Relaxed structures from a DFT study of interstitial H in amorphous In2O3

They can include metastable forms and reference structures, such as a clean host or a free molecule. Learned potentials proposed many of the starting structures, and made any amorphous part.

A periodic cell (HIn72O108, charge +1), relaxed in HSE06:
181
Lattice="13.4333 0 0 0 13.4333 0 0 0 13.4333" pbc="T T T"
In 13.133 8.059 0.035
O 11.956 0.349 0.16
In 9.949 6.704 0.192
In 9.795 10.087 0.233
In 2.055 10.781 0.168
In 7.549 1.165 0.323
O 6.811 3.081 0.315
O 1.084 3.985 0.383
O 5.592 7.377 0.403
O 3.96 4.683 0.741
In 12.575 4.774 0.842
In 12.629 11.827 0.903
O 3.034 12.418 0.942
O 11.218 8.397 1.057
O 0.559 9.62 1.129
O 6 13.4 1.297
In 2.716 2.881 1.392
In 7.99 4.417 1.367
In 7.293 8.344 1.398
O 1.093 1.417 1.469
O 3.46 9.643 1.527
O 6.084 10.121 1.469
In 10.57 1.148 1.619
O 12.054 2.853 1.675
O 8.437 6.557 1.745
In 7.479 11.792 1.756
O 10.931 5.434 1.981
O 0.142 6.494 1.954
O 8.668 9.931 2.006
O 8.64 0.277 2.137
In 4.935 6.203 2.051
In 1.961 8.291 2.076
O 11.019 11.614 2.284
O 9.208 3.011 2.43
O 0.348 12.19 2.599
In 2.104 13.245 2.622
O 6.426 4.923 2.723
O 3.559 1.467 2.768
O 3.068 6.659 2.799
In 11.641 7.221 2.761
In 4.695 10.494 3.051
In 13.389 2.155 3.209
O 1.779 3.551 3.176
In 5.275 0.393 3.329
O 6.38 7.658 3.349
O 6.475 2.083 3.43
In 1.352 5.565 3.422
O 11.617 0.88 3.453
In 10.17 10.088 3.474
In 10.718 3.92 3.563
O 6.341 11.909 3.581
O 3.618 12.195 3.817
In 8.401 1.542 3.883
O 10.034 8.001 3.894
In 8.231 6.859 3.96
O 1.359 8.771 4.025
In 12.259 12.404 4.016
O 12.637 3.79 4.351
In 5.979 3.851 4.434
O 1.225 0.93 4.453
In 2.95 2.347 4.625
O 12.472 6.978 4.589
O 11.927 10.451 4.6
O 9.481 5.288 4.722
O 4.631 9.433 4.837
O 8.955 10.699 4.983
O 9.851 2.537 5.13
O 4.062 4.071 5.071
In 12.983 8.882 5.239
O 4.58 1.002 5.393
O 1.455 5.583 5.398
In 7.284 11.784 5.447
O 7.877 0.313 5.48
O 6.286 5.759 5.581
In 5.828 7.9 5.64
In 2.697 8.888 5.558
In 10.791 6.643 5.855
O 7.988 7.891 5.907
In 3.649 12.355 5.945
O 7.072 3.08 6.036
O 12.326 13.118 6.116
In 0.18 4.145 6.279
O 1.965 2.806 6.444
In 10.959 1.444 6.501
In 8.783 4.02 6.508
In 3.184 5.312 6.51
H 6.279 5.404 6.479
In 0.646 0.795 6.585
O 3.758 7.362 6.552
O 2.474 10.707 6.556
In 6.38 1.15 6.685
O 11.181 8.504 6.705
In 9.252 9.541 6.688
O 5.562 12.188 6.701
O 0.812 8.569 6.81
O 12.24 5.549 6.982
O 12.744 2.379 7.1
O 2.499 0.099 7.197
O 7.754 10.964 7.348
O 9.518 5.792 7.397
In 3.219 1.898 7.842
O 6.035 8.022 7.828
O 10.029 3.021 7.895
O 1.467 5.285 7.902
In 0.339 6.97 8.041
O 10.355 0.208 8.078
In 7.811 6.94 8.133
O 10.42 10.877 8.08
O 5.209 2.085 8.19
In 1.492 10.109 8.313
In 12.015 12.242 8.329
In 5.995 10.847 8.407
O 7.576 0.675 8.517
O 4.022 5.051 8.478
In 11.065 4.806 8.556
O 7.302 4.872 8.616
O 9.073 8.507 8.61
O 0.135 0.286 8.748
In 4.135 7.856 8.707
In 8.883 12.089 8.794
In 11.185 8.858 8.867
O 12.891 10.284 8.913
O 1.984 8.167 9.105
O 4.292 9.953 9.053
In 5.567 4.027 9.327
O 12.176 6.987 9.347
In 9.351 1.602 9.394
O 2.103 2.611 9.417
O 12.851 4.118 9.541
In 13.017 2.099 9.634
In 2.246 4.748 9.723
O 5.517 12.397 9.783
O 1.897 11.38 9.86
In 6.136 0.932 10.017
O 7.693 10.719 10.019
O 7.699 6.993 10.421
O 10.354 4.996 10.52
O 12.152 12.414 10.541
O 11.126 1.718 10.646
In 3.822 11.376 10.624
O 9.03 13.115 10.643
O 5.037 2.524 10.737
O 8.411 2.897 10.739
In 8.209 4.982 10.726
O 3.985 7.16 10.701
In 8.484 8.907 10.781
O 10.582 9.333 10.837
In 0.896 12.887 10.824
In 12.468 5.574 11.02
O 1.158 5.982 11.086
In 2.061 8.082 11.236
In 12.382 10.442 11.194
In 2.854 1.999 11.294
O 6.106 4.997 11.364
O 3.1 13.351 11.372
O 0.692 1.49 11.47
O 3.152 4.137 11.541
In 5.857 7.069 11.618
O 0.114 8.823 11.614
In 7.077 11.87 11.623
O 6.352 9.055 11.782
In 10.713 13.3 11.869
In 10.177 3.197 11.981
O 6.471 0.442 12.069
O 3.102 9.782 12.063
O 5.112 11.501 12.387
O 12.149 3.676 12.487
In 5.141 3.608 12.648
O 0.499 11.724 12.594
O 11.232 11.227 12.843
O 9.057 4.89 12.947
In 2.295 5.424 12.937
O 11.987 6.376 12.881
O 8.786 8.367 12.979
O 9.568 1.479 13.161
O 3.802 1.972 13.234
In 4.908 9.554 13.229
In 4.481 13.358 13.2
In 13.268 2.015 13.321
O 8.324 11.647 13.265
O 1.884 7.393 13.376

A periodic cell (HIn72O108, charge -1), relaxed in r2SCAN:
181
Lattice="13.4333 0 0 0 13.4333 0 0 0 13.4333" pbc="T T T"
In 13.094 8.058 0.087
In 9.764 10.024 0.054
In 2.075 10.781 0.131
O 11.989 0.319 0.227
In 9.9 6.673 0.185
In 7.571 1.167 0.325
O 6.816 3.076 0.292
O 5.561 7.385 0.306
O 1.078 4.011 0.439
O 3.976 4.7 0.727
In 12.545 4.764 0.893
O 11.153 8.424 1.031
In 12.662 11.776 0.983
O 3.043 12.415 0.958
O 0.517 9.683 1.132
O 6.003 13.429 1.291
In 2.73 2.917 1.428
In 7.98 4.394 1.393
In 7.312 8.35 1.379
O 3.436 9.641 1.446
O 6.083 10.135 1.385
O 1.116 1.425 1.518
In 10.589 1.014 1.725
O 12.055 2.815 1.712
O 8.418 6.523 1.735
In 7.482 11.795 1.711
O 8.697 9.983 1.909
O 10.868 5.39 1.992
In 4.942 6.269 2.049
O 0.048 6.532 1.954
In 1.951 8.316 2.081
O 8.605 0.271 2.157
O 11.013 11.815 2.355
O 9.197 2.98 2.454
O 6.404 4.94 2.693
O 3.017 6.624 2.724
O 0.38 12.189 2.675
In 2.132 13.258 2.657
O 3.579 1.49 2.774
In 11.503 7.213 2.778
In 4.664 10.503 2.989
O 1.78 3.591 3.22
O 6.339 7.743 3.188
In 5.32 0.433 3.347
In 13.413 2.171 3.263
O 6.435 2.197 3.438
In 1.282 5.617 3.434
In 10.155 10.134 3.407
O 6.3 11.884 3.509
O 11.647 0.923 3.599
In 10.681 3.907 3.629
O 9.884 8.042 3.798
O 3.615 12.202 3.839
In 8.333 1.575 3.935
In 8.077 6.768 4.024
O 1.203 8.596 4.003
In 12.282 12.407 4.101
O 12.642 3.831 4.363
O 1.27 0.949 4.509
In 6.052 4.037 4.546
O 4.293 9.164 4.507
O 11.954 10.397 4.501
In 2.999 2.388 4.64
O 12.277 6.896 4.629
O 9.435 5.232 4.774
O 9.134 10.84 5.019
O 4.084 4.144 5.075
O 9.824 2.517 5.174
In 12.876 8.79 5.256
O 7.772 0.184 5.381
O 4.573 1.004 5.378
O 1.416 5.7 5.419
O 6.537 5.99 5.419
H 6.573 9.691 5.442
In 7.225 11.586 5.384
In 2.558 8.861 5.539
In 5.762 7.99 5.576
In 10.567 6.724 5.93
O 7.077 2.979 6.036
In 3.626 12.434 5.981
O 8.462 7.763 6.052
O 12.401 13.095 6.185
In 0.15 4.214 6.277
O 1.944 2.918 6.424
In 10.985 1.443 6.5
In 3.157 5.332 6.514
O 2.43 10.755 6.512
In 8.685 4.029 6.628
O 3.747 7.378 6.62
In 0.709 0.844 6.653
In 6.377 1.015 6.682
In 9.341 9.608 6.707
O 5.552 12.185 6.721
O 11.276 8.525 6.801
O 0.789 8.612 6.807
O 12.224 5.614 7.018
O 12.755 2.412 7.15
O 2.593 0.262 7.281
O 7.821 11.006 7.359
O 9.537 5.728 7.537
O 6.067 8.161 7.827
In 3.268 2.166 7.875
O 10.046 2.996 7.924
O 1.484 5.407 7.934
In 7.803 6.942 8.029
O 10.397 0.206 8.089
In 0.261 7.03 8.053
O 5.285 1.968 8.22
O 10.452 10.872 8.158
In 1.491 10.156 8.301
O 3.86 4.438 8.355
In 6.044 10.775 8.378
In 12.043 12.242 8.359
O 7.633 0.63 8.518
O 7.325 4.812 8.595
In 11.113 4.762 8.577
In 4.117 7.972 8.687
O 9.089 8.502 8.68
O 0.156 0.272 8.782
In 8.89 12.127 8.794
In 11.165 8.876 8.983
O 4.225 10.037 8.973
O 12.901 10.274 8.996
O 1.943 8.221 9.109
In 5.604 3.957 9.303
In 9.381 1.592 9.42
O 1.951 2.556 9.448
O 12.151 7.01 9.436
O 12.943 4.154 9.581
In 13.052 2.108 9.661
In 2.107 4.697 9.747
O 5.566 12.364 9.785
O 1.891 11.409 9.862
In 6.143 0.921 9.999
O 7.705 10.721 9.997
O 7.659 6.939 10.37
O 10.374 4.938 10.544
O 3.947 7.061 10.583
In 3.83 11.404 10.602
O 12.137 12.436 10.575
O 11.153 1.729 10.678
O 4.976 2.487 10.74
In 8.22 4.953 10.694
In 8.408 8.876 10.736
O 9.04 13.126 10.674
O 8.382 2.857 10.763
In 0.893 12.909 10.839
O 10.527 9.371 10.997
In 12.444 5.579 11.074
O 1.13 6.006 11.141
In 2.019 8.069 11.224
In 2.829 1.995 11.312
O 6.082 4.944 11.31
In 12.41 10.472 11.252
O 3.098 13.343 11.394
O 0.679 1.487 11.54
O 3.099 4.136 11.542
In 5.821 7.02 11.554
O 0.074 8.797 11.644
O 6.26 9.041 11.598
In 7.064 11.89 11.581
In 10.708 13.289 11.939
In 10.175 3.177 12.025
O 3.098 9.763 11.996
O 6.46 0.462 12.068
O 5.103 11.498 12.384
O 12.156 3.683 12.516
In 5.129 3.592 12.641
O 0.501 11.723 12.592
O 9.029 4.855 12.927
O 11.939 6.375 12.92
O 8.669 8.306 12.945
O 11.258 11.248 12.912
In 2.293 5.443 12.973
O 9.607 1.443 13.203
In 4.912 9.517 13.166
O 8.344 11.665 13.2
In 4.485 13.368 13.209
O 3.782 1.978 13.255
In 13.256 2.008 13.386
O 1.866 7.428 13.397

A periodic cell (HIn72O108, charge -1), relaxed in HSE06:
181
Lattice="13.4333 0 0 0 13.4333 0 0 0 13.4333" pbc="T T T"
In 13.114 8.05 0.082
In 2.068 10.775 0.148
O 11.967 0.339 0.208
In 9.915 6.692 0.2
In 9.779 10.081 0.187
In 7.569 1.163 0.304
O 6.829 3.073 0.275
O 5.571 7.396 0.308
O 1.081 4.005 0.422
O 3.961 4.692 0.698
In 12.557 4.771 0.878
O 11.187 8.398 1.05
In 12.645 11.81 0.955
O 3.027 12.418 0.955
O 0.547 9.647 1.136
O 5.999 0.011 1.294
In 2.727 2.901 1.407
In 7.98 4.401 1.373
In 7.318 8.358 1.373
O 6.068 10.142 1.409
O 1.114 1.424 1.498
O 3.434 9.646 1.466
In 10.569 1.136 1.669
O 12.074 2.828 1.683
O 8.416 6.51 1.719
In 7.452 11.806 1.732
O 10.896 5.39 1.999
In 4.965 6.274 2.028
O 0.071 6.501 1.98
O 8.661 9.996 1.97
O 8.62 0.287 2.137
In 1.956 8.322 2.096
O 11.029 11.66 2.325
O 9.211 2.994 2.445
O 6.368 4.895 2.647
O 0.363 12.203 2.645
O 3.047 6.641 2.704
In 2.125 13.253 2.653
O 3.572 1.482 2.769
In 11.53 7.198 2.788
In 4.661 10.493 3.013
In 13.399 2.15 3.236
O 1.786 3.573 3.193
O 6.359 7.727 3.155
In 5.314 0.449 3.351
In 1.362 5.593 3.397
O 11.637 0.88 3.494
O 6.454 2.187 3.477
In 10.139 10.102 3.466
O 6.283 11.902 3.53
In 10.674 3.925 3.631
O 9.881 8.026 3.761
O 3.591 12.187 3.847
In 8.348 1.546 3.912
In 8.09 6.795 4.029
O 1.212 8.623 4.02
In 12.256 12.391 4.057
O 12.611 3.768 4.363
O 1.259 0.962 4.484
In 6.048 4.048 4.531
O 4.3 9.15 4.521
In 2.99 2.389 4.629
O 11.929 10.419 4.578
O 12.247 6.936 4.657
O 9.447 5.233 4.778
O 9.089 10.811 5.048
O 4.084 4.138 5.076
O 9.821 2.485 5.16
In 12.877 8.807 5.27
O 7.752 0.201 5.388
O 4.565 1.009 5.368
O 1.415 5.655 5.381
O 6.538 6 5.352
In 7.21 11.604 5.406
H 6.574 9.658 5.504
In 5.744 7.963 5.604
In 2.561 8.867 5.552
In 10.561 6.729 5.959
In 3.614 12.434 5.975
O 7.055 3.034 6.066
O 8.498 7.742 6.065
O 12.374 13.13 6.139
In 0.132 4.209 6.243
O 1.942 2.918 6.41
In 10.984 1.441 6.51
In 3.14 5.318 6.511
O 2.461 10.734 6.55
In 0.683 0.849 6.624
In 8.72 4.012 6.582
O 3.708 7.366 6.623
In 6.371 1.064 6.672
In 9.307 9.604 6.741
O 5.535 12.203 6.717
O 11.258 8.531 6.812
O 0.78 8.606 6.816
O 12.218 5.593 7.024
O 12.752 2.416 7.127
O 2.561 0.269 7.23
O 7.801 11.029 7.387
O 9.528 5.693 7.539
O 6.047 8.015 7.809
In 3.254 2.152 7.854
O 10.042 2.982 7.909
O 1.476 5.404 7.919
O 10.391 0.207 8.091
In 7.819 6.923 8.059
In 0.272 7.023 8.05
O 5.259 1.96 8.222
O 10.44 10.884 8.16
In 1.472 10.153 8.311
O 3.838 4.428 8.355
In 6.03 10.875 8.395
In 12.03 12.248 8.365
O 7.623 0.644 8.534
In 11.115 4.728 8.569
O 7.298 4.84 8.659
In 4.125 7.971 8.688
O 9.071 8.504 8.687
O 0.134 0.269 8.76
In 8.896 12.129 8.818
In 11.166 8.872 8.958
O 4.301 10.019 9.02
O 12.897 10.296 8.978
O 1.961 8.239 9.117
In 5.574 3.979 9.314
In 9.378 1.592 9.421
O 1.959 2.523 9.44
O 12.179 7.025 9.425
O 12.945 4.132 9.588
In 13.06 2.089 9.667
In 2.059 4.655 9.724
O 1.912 11.422 9.848
O 5.54 12.387 9.809
In 6.139 0.925 10.001
O 7.714 10.745 10.033
O 7.696 6.961 10.436
O 10.387 4.95 10.524
O 3.976 7.114 10.601
In 3.827 11.392 10.622
O 12.16 12.426 10.582
O 11.162 1.734 10.663
O 5 2.497 10.744
In 8.215 4.963 10.709
O 9.073 13.142 10.671
O 8.423 2.881 10.756
In 8.442 8.9 10.766
In 0.897 12.888 10.85
O 10.558 9.354 10.934
In 12.443 5.594 11.054
O 1.131 6.001 11.109
In 2.031 8.067 11.228
In 12.385 10.455 11.245
In 2.843 1.984 11.301
O 6.072 4.966 11.33
O 3.097 13.341 11.405
O 0.686 1.468 11.532
O 3.074 4.115 11.508
In 5.84 7.048 11.562
In 7.053 11.871 11.62
O 0.097 8.823 11.66
O 6.305 9.059 11.67
In 10.732 13.311 11.914
In 10.19 3.2 12.001
O 3.098 9.767 12.022
O 6.472 0.446 12.062
O 5.094 11.502 12.397
O 12.16 3.682 12.512
In 5.135 3.598 12.643
O 0.5 11.72 12.61
O 9.054 4.875 12.924
In 2.288 5.422 12.939
O 11.956 6.374 12.912
O 11.243 11.244 12.891
O 8.734 8.366 12.989
O 9.596 1.479 13.18
O 3.793 1.976 13.243
In 4.911 9.526 13.188
O 8.321 11.67 13.241
In 4.475 13.364 13.22
In 13.265 2.014 13.368
O 1.861 7.395 13.38

A periodic cell (HIn72O108, charge -1), relaxed in r2SCAN:
181
Lattice="13.4333 0 0 0 13.4333 0 0 0 13.4333" pbc="T T T"
In 13.115 8.043 0.071
O 11.951 0.336 0.19
O 6.818 3.079 0.244
In 9.921 6.683 0.195
In 9.78 10.039 0.176
In 2.049 10.762 0.195
In 7.549 1.165 0.388
O 1.062 3.972 0.411
O 5.537 7.351 0.351
O 3.945 4.668 0.743
In 12.545 4.768 0.839
In 12.629 11.811 0.94
O 3.031 12.409 0.951
O 11.175 8.411 1.06
O 0.528 9.619 1.173
O 6.005 13.367 1.311
In 2.727 2.886 1.42
In 7.973 4.397 1.355
In 7.267 8.293 1.417
O 1.102 1.399 1.498
O 3.456 9.626 1.538
O 6.092 10.088 1.459
In 10.564 1.12 1.671
O 12.049 2.852 1.703
O 8.432 6.535 1.779
In 7.504 11.76 1.758
O 0.087 6.518 1.918
O 10.888 5.421 1.96
O 8.677 9.893 1.986
In 4.887 6.198 2.058
In 1.956 8.283 2.116
O 8.635 0.256 2.159
O 11.016 11.646 2.322
O 9.192 2.993 2.4
O 6.377 4.883 2.624
O 0.386 12.139 2.63
In 2.126 13.228 2.655
O 3.574 1.455 2.761
O 2.981 6.586 2.768
In 11.566 7.213 2.768
In 4.696 10.465 3.069
In 13.432 2.16 3.244
O 1.79 3.552 3.205
In 5.304 0.378 3.334
O 6.477 2.101 3.326
O 6.296 7.623 3.316
O 11.731 0.848 3.441
In 1.216 5.553 3.457
In 10.164 10.065 3.459
In 10.723 3.881 3.569
O 6.34 11.854 3.557
O 3.646 12.201 3.823
O 9.981 7.963 3.943
In 8.36 1.557 3.964
In 8.156 6.728 4.04
O 1.466 8.823 4.074
In 12.299 12.38 4.066
O 12.701 3.874 4.315
In 6.094 3.893 4.44
O 1.288 0.937 4.523
O 12.522 7.005 4.546
In 3.019 2.356 4.634
O 11.914 10.421 4.602
O 9.602 5.254 4.763
O 4.699 9.447 4.879
O 9.971 2.423 4.992
O 4.145 4.104 4.963
O 8.985 10.737 4.972
In 13.066 8.908 5.208
O 7.838 0.182 5.446
O 4.62 0.981 5.36
O 1.403 5.651 5.431
In 7.203 11.661 5.439
O 6.853 5.652 5.461
In 5.824 7.744 5.617
In 2.769 9.004 5.664
In 10.814 6.682 5.836
O 7.228 2.85 5.892
O 7.978 7.99 5.935
In 3.584 12.458 5.978
O 12.367 13.105 6.156
In 0.178 4.167 6.294
O 2.049 3.009 6.418
O 3.877 7.157 6.42
O 2.054 11.047 6.352
In 10.971 1.495 6.494
In 3.16 5.207 6.451
In 8.478 4.285 6.599
In 0.713 0.747 6.655
In 6.397 1.032 6.694
O 11.223 8.529 6.729
In 9.289 9.572 6.678
O 5.501 12.131 6.738
O 0.832 8.587 6.816
O 12.256 5.589 6.988
O 12.802 2.374 7.119
O 2.631 0.345 7.3
O 9.528 5.929 7.435
H 3.402 9.407 7.377
O 7.756 10.961 7.351
O 9.941 3.095 7.797
O 5.996 8.113 7.826
In 3.284 2.214 7.927
O 1.534 5.409 7.966
O 10.392 0.251 8.077
In 0.301 7.016 8.065
In 7.767 7.023 8.078
O 10.414 10.904 8.088
O 5.331 2.005 8.217
In 1.448 10.182 8.232
O 3.924 4.427 8.345
In 12.018 12.255 8.326
O 7.636 0.611 8.509
In 11.02 4.824 8.522
In 6.029 10.784 8.458
O 7.345 4.864 8.554
In 4.022 8.011 8.591
O 9.059 8.559 8.64
O 0.156 0.268 8.779
In 8.871 12.132 8.786
In 11.159 8.874 8.905
O 12.87 10.292 8.954
O 1.875 8.242 9.148
In 9.367 1.655 9.34
In 5.658 3.955 9.309
O 12.122 6.993 9.376
O 4.462 9.92 9.382
O 1.95 2.646 9.478
O 12.813 4.153 9.502
In 13.07 2.134 9.636
In 2.281 4.81 9.771
O 1.924 11.393 9.825
O 5.576 12.412 9.826
In 6.19 0.945 10.034
O 7.721 10.727 10.03
O 7.646 6.985 10.362
O 10.327 4.967 10.517
O 3.902 6.993 10.499
O 11.12 1.744 10.625
O 12.127 12.429 10.555
O 4.976 2.493 10.734
O 8.331 2.887 10.691
In 8.206 5.003 10.73
In 3.832 11.42 10.676
O 9.008 13.14 10.665
In 8.441 8.896 10.785
In 0.889 12.875 10.818
O 10.553 9.334 10.91
In 12.438 5.569 11.019
O 1.122 5.984 11.145
In 2.028 8.085 11.233
In 12.379 10.453 11.22
In 2.814 1.997 11.311
O 6.078 4.976 11.296
O 3.076 13.342 11.41
O 0.665 1.467 11.514
In 5.762 7.061 11.506
O 3.142 4.146 11.58
O 0.074 8.805 11.642
In 7.079 11.903 11.614
O 6.32 9.023 11.737
In 10.69 13.306 11.892
In 10.151 3.179 11.973
O 6.464 0.471 12.109
O 3.089 9.758 12.079
O 5.126 11.495 12.435
O 12.135 3.669 12.481
In 5.118 3.601 12.631
O 0.493 11.7 12.594
O 9.022 4.881 12.915
O 11.946 6.377 12.879
O 11.229 11.234 12.873
In 2.271 5.433 12.989
O 8.727 8.317 12.969
O 9.569 1.474 13.17
O 3.782 1.966 13.246
In 4.907 9.523 13.228
In 4.486 13.364 13.225
O 8.338 11.631 13.252
In 13.256 2.003 13.36
O 1.895 7.421 13.388

A periodic cell (HIn72O108, charge -1), relaxed in HSE06:
181
Lattice="13.4333 0 0 0 13.4333 0 0 0 13.4333" pbc="T T T"
In 13.096 8.029 0.095
O 11.927 0.358 0.166
O 6.824 3.104 0.23
In 9.91 6.735 0.213
In 2.035 10.774 0.216
In 7.546 1.193 0.415
O 1.052 3.974 0.397
O 5.589 7.381 0.386
In 9.85 10.166 0.412
O 3.932 4.673 0.665
In 12.532 4.767 0.844
In 12.595 11.85 0.893
O 3.046 12.408 0.946
O 11.195 8.345 1.112
O 0.562 9.579 1.166
In 7.964 4.421 1.35
O 5.994 13.398 1.316
In 2.715 2.875 1.379
O 1.094 1.395 1.462
In 7.283 8.337 1.464
O 6.06 10.12 1.478
In 10.541 1.189 1.641
O 3.459 9.638 1.552
O 12.041 2.841 1.698
O 8.423 6.529 1.784
In 7.467 11.782 1.79
O 10.894 5.404 1.988
In 4.909 6.204 2.028
O 0.082 6.463 1.961
O 10.934 11.276 2.033
In 1.966 8.298 2.11
O 8.585 9.907 2.124
O 8.646 0.28 2.163
O 9.174 3.027 2.403
O 6.315 4.837 2.593
O 2.989 6.581 2.646
O 0.388 12.102 2.574
In 2.119 13.227 2.619
O 3.553 1.453 2.74
In 11.576 7.171 2.811
In 4.687 10.49 3.087
In 13.405 2.116 3.206
O 1.801 3.516 3.173
In 5.282 0.403 3.334
O 11.774 0.684 3.287
O 6.479 2.094 3.338
O 6.333 7.599 3.316
In 1.329 5.525 3.39
In 10.159 10.044 3.537
In 10.708 3.885 3.584
O 6.324 11.908 3.58
O 3.613 12.21 3.822
In 8.356 1.553 3.968
O 9.976 7.953 3.966
In 8.187 6.722 4.051
O 1.481 8.846 4.067
In 12.503 12.412 4.159
O 12.664 3.756 4.331
In 6.077 3.875 4.436
O 1.226 0.869 4.471
In 2.975 2.322 4.618
O 12.502 7.06 4.6
O 11.971 10.478 4.57
O 9.655 5.261 4.8
O 10.059 2.296 4.892
O 4.784 9.564 4.926
O 8.994 10.745 5.032
O 4.16 3.967 5.112
In 13.101 8.938 5.2
O 4.599 0.99 5.341
O 1.415 5.526 5.361
O 6.94 5.581 5.405
In 7.217 11.695 5.44
O 7.845 0.202 5.462
In 5.821 7.715 5.564
In 2.848 8.924 5.609
O 3.882 7.038 5.664
O 7.282 2.846 5.864
In 10.822 6.691 5.884
O 7.901 7.999 5.987
In 3.604 12.45 5.963
In 0.145 4.153 6.245
O 12.443 13.126 6.179
O 1.917 2.844 6.4
In 3.19 5.288 6.422
In 10.951 1.522 6.518
O 2.29 10.885 6.46
In 8.419 4.343 6.626
In 0.729 0.854 6.694
In 6.402 1.069 6.686
O 11.153 8.559 6.733
In 9.211 9.57 6.726
O 5.533 12.268 6.733
O 0.821 8.591 6.832
O 12.256 5.571 7.001
O 12.737 2.413 7.174
O 2.636 0.314 7.267
H 3.446 8.855 7.363
O 7.729 11.01 7.375
O 9.516 5.939 7.477
In 3.319 2.199 7.85
O 9.914 3.106 7.779
O 5.788 7.558 7.801
O 1.554 5.477 7.902
O 10.41 0.263 8.079
In 7.742 7.014 8.146
In 0.315 7.054 8.109
O 10.41 10.925 8.094
O 5.349 2.055 8.202
O 3.843 4.414 8.309
In 1.462 10.155 8.267
In 12.036 12.258 8.319
O 7.646 0.625 8.529
In 11.04 4.789 8.508
In 6.019 11.1 8.483
O 7.332 4.844 8.606
O 8.976 8.593 8.659
O 0.153 0.276 8.771
In 8.905 12.145 8.816
In 4.09 8.083 8.866
In 11.124 8.873 8.869
O 12.868 10.296 8.925
O 1.877 8.272 9.235
In 9.377 1.669 9.337
In 5.574 4.035 9.298
O 4.517 10.058 9.3
O 1.963 2.544 9.412
O 12.119 7.006 9.363
O 12.894 4.154 9.533
In 13.042 2.109 9.641
In 2.052 4.669 9.701
O 1.93 11.402 9.834
O 5.513 12.559 9.872
In 6.255 1.039 10.063
O 7.707 10.804 10.072
O 10.346 4.931 10.485
O 7.703 7.001 10.454
O 12.157 12.429 10.534
O 11.12 1.759 10.617
O 4.989 2.534 10.723
O 8.352 2.886 10.699
In 8.206 4.992 10.729
O 3.949 7.158 10.732
In 3.824 11.457 10.697
O 9.035 13.17 10.67
O 10.556 9.313 10.829
In 0.881 12.868 10.832
In 8.449 8.958 10.858
In 12.408 5.592 11.016
O 1.09 5.983 11.097
In 12.334 10.437 11.186
In 2.826 1.983 11.273
O 6.065 4.997 11.294
In 1.996 8.107 11.311
O 3.05 13.345 11.442
O 0.664 1.472 11.498
O 3.065 4.119 11.482
In 5.842 7.068 11.627
O 0.05 8.836 11.689
In 7.117 11.959 11.673
O 6.354 9.047 11.776
In 10.714 13.302 11.871
In 10.145 3.187 11.981
O 6.491 0.51 12.125
O 3.096 9.802 12.105
O 5.148 11.531 12.42
O 12.115 3.665 12.498
In 5.119 3.605 12.616
O 0.494 11.722 12.623
O 11.194 11.268 12.769
O 9.029 4.924 12.905
In 2.254 5.405 12.911
O 11.934 6.369 12.882
O 8.799 8.446 13.055
O 9.554 1.508 13.173
O 3.788 1.975 13.218
In 4.92 9.573 13.234
In 4.488 13.379 13.229
In 13.25 2.012 13.336
O 8.33 11.666 13.325
O 1.844 7.373 13.374
